Relaxed structures: Cmce Ga(111) on I-42m Ag2BaGeS4(110)

3 cells of Ga(111) on 2 of Ag2BaGeS4(110), with [11-2] along [1-1-1]; the film is strained by +1.5% and −2.4% in the plane and +0.5% along its normal. The learned potential PET-MAD placed the film on the substrate, for up to three pairs of terminations. DFT then relaxed up to 6 Å on each side of the interface, with the rest of the substrate held and the rest of the film rigid, and the same atoms of each slab alone.

The interface (Ag20Ba10Ga48Ge10S40), relaxed in r2SCAN+rVV10:
128
Lattice="6.2618 0 0 -2.2999 12.3105 0 0 0 48" pbc="T T F"
S 1.585 2.249 6.686
S 0.434 8.405 6.686
Ag 2.999 0.346 6.834
Ag 1.849 6.501 6.834
S 4.756 2.795 8.516
Ge 2.55 2.98 8.536
S 3.607 8.951 8.516
Ge 1.4 9.136 8.536
Ba -1.085 6.091 8.692
Ba -2.235 12.246 8.692
S 2.067 5.138 8.754
S 0.918 11.294 8.754
S 1.737 2.072 10.416
S 0.588 8.227 10.416
Ag 5.381 2.728 10.961
Ag 4.231 8.884 10.961
Ag 3.392 0.324 11.103
Ag 2.242 6.48 11.103
S 4.325 5.157 11.617
S 3.175 11.313 11.617
Ge 0 0 13.427
S 5.654 2.131 13.427
Ba 2.556 3.078 13.427
S 1.056 5.949 13.427
Ge -1.15 6.155 13.427
S 4.504 8.286 13.427
Ba 1.406 9.233 13.427
S -0.094 12.104 13.427
S 4.313 5.193 15.256
S 3.163 11.348 15.256
Ag 3.131 0 15.835
Ag -0.575 3.078 15.835
Ag 1.981 6.155 15.835
Ag -1.725 9.233 15.835
S 1.757 2.115 16.415
S 0.607 8.271 16.415
Ba 0 0 18.244
S 4.762 2.871 18.244
Ge 2.556 3.078 18.244
S 1.948 5.209 18.244
Ba -1.15 6.155 18.244
S 3.612 9.027 18.244
Ge 1.406 9.233 18.244
S 0.798 11.364 18.244
S 1.757 2.115 20.073
S 0.607 8.271 20.073
Ag 3.131 0 20.652
Ag -0.575 3.078 20.652
Ag 1.981 6.155 20.652
Ag -1.725 9.233 20.652
S 4.313 5.193 21.232
S 3.163 11.348 21.232
Ge 0 0 23.061
S 5.654 2.131 23.061
Ba 2.556 3.078 23.061
S 1.056 5.949 23.061
Ge -1.15 6.155 23.061
S 4.504 8.286 23.061
Ba 1.406 9.233 23.061
S -0.094 12.104 23.061
S 4.312 5.159 24.862
S 3.195 11.313 24.899
Ag 3.394 0.218 25.432
Ag 2.207 6.437 25.404
Ag 5.444 2.744 25.512
Ag 4.248 8.898 25.558
S 1.766 1.995 26.044
S 0.571 8.218 26.066
S 2.021 5.117 27.725
Ge 2.656 2.988 27.811
Ba -1.091 5.996 27.813
S 4.842 2.804 27.943
Ge 1.4 9.149 27.902
S 0.792 11.282 27.871
Ba 3.944 12.187 27.934
S 3.591 8.951 28.006
S 1.729 2.04 29.606
S 0.412 8.104 29.642
Ag 2.265 6.283 29.891
Ag 0.921 11.975 30.243
Ga 4.307 6.439 31.385
Ga 2.795 2.603 31.637
Ga 2.815 10.637 31.716
Ga 1.024 8.971 31.829
Ga -0.984 10.71 31.943
Ga 4.748 0.81 32.004
Ga -0.091 4.836 32.02
Ga 0.315 2.344 32.43
Ga 1.846 6.32 32.452
Ga -1.397 8.365 32.825
Ga 2.255 0.459 32.932
Ga 3.729 4.456 32.973
Ga 2.224 11.872 34.255
Ga 0.898 7.844 34.354
Ga -0.496 3.72 34.555
Ga 4.086 10.06 34.748
Ga 1.387 1.898 34.949
Ga 2.798 6.026 34.931
Ga -0.277 11.547 35.245
Ga 3.299 3.357 35.325
Ga 4.723 7.495 35.294
Ga 5.163 1.367 35.839
Ga 0.334 5.617 35.849
Ga 1.65 9.731 35.761
Ga 1.238 0.88 37.292
Ga 2.558 4.984 37.292
Ga 3.879 9.087 37.292
Ga 4.556 3.166 37.713
Ga -0.385 7.269 37.713
Ga 0.935 11.373 37.713
Ga 5.125 0.485 38.43
Ga 0.184 4.589 38.43
Ga 1.505 8.692 38.43
Ga 2.054 2.758 38.661
Ga 3.375 6.862 38.661
Ga -1.567 10.965 38.661
Ga 4.217 2.244 40.13
Ga -0.724 6.348 40.13
Ga 0.597 10.451 40.13
Ga 1.435 4.042 41.035
Ga 2.756 8.145 41.035
Ga -2.185 12.249 41.035
Ga 1.893 1.599 41.161
Ga 3.214 5.702 41.161
Ga -1.728 9.806 41.161
Ga 3.935 0.009 41.293
Ga 5.255 4.113 41.293
Ga 0.314 8.216 41.293

The strained slab of Cmce Ga(111) alone (Ga48), relaxed in r2SCAN+rVV10:
48
Lattice="6.2618 0 0 -2.2999 12.3105 0 0 0 23.04" pbc="T T F"
Ga 2.578 2.36 6.782
Ga 3.907 6.456 6.782
Ga -1.047 10.56 6.81
Ga 4.577 0.66 6.891
Ga -0.351 4.758 6.92
Ga 0.972 8.861 6.936
Ga 0.117 2.292 7.004
Ga 1.447 6.396 7.007
Ga 2.75 10.52 6.962
Ga 2.2 0.173 7.902
Ga 3.52 4.271 7.902
Ga -1.416 8.366 7.904
Ga 2.13 11.833 9.332
Ga -0.517 3.622 9.351
Ga 0.808 7.723 9.36
Ga 4.002 10.04 9.744
Ga 1.359 1.832 9.752
Ga 2.683 5.934 9.752
Ga 3.27 3.277 10.313
Ga 4.59 7.383 10.315
Ga -0.348 11.486 10.312
Ga 5.187 1.392 10.773
Ga 0.249 5.498 10.776
Ga 1.572 9.611 10.769
Ga 1.18 0.831 12.263
Ga 2.5 4.935 12.263
Ga 3.821 9.038 12.263
Ga 4.498 3.117 12.684
Ga -0.443 7.22 12.684
Ga 0.877 11.324 12.684
Ga 5.068 0.436 13.401
Ga 0.126 4.54 13.401
Ga 1.447 8.643 13.401
Ga 1.996 2.709 13.632
Ga 3.317 6.813 13.632
Ga -1.624 10.916 13.632
Ga 4.159 2.196 15.101
Ga -0.782 6.299 15.101
Ga 0.539 10.403 15.101
Ga 1.378 3.993 16.006
Ga 2.698 8.097 16.006
Ga -2.243 12.2 16.006
Ga 1.835 1.55 16.132
Ga 3.156 5.654 16.132
Ga -1.785 9.757 16.132
Ga 5.197 4.064 16.264
Ga 0.256 8.168 16.264
Ga 1.577 12.271 16.264
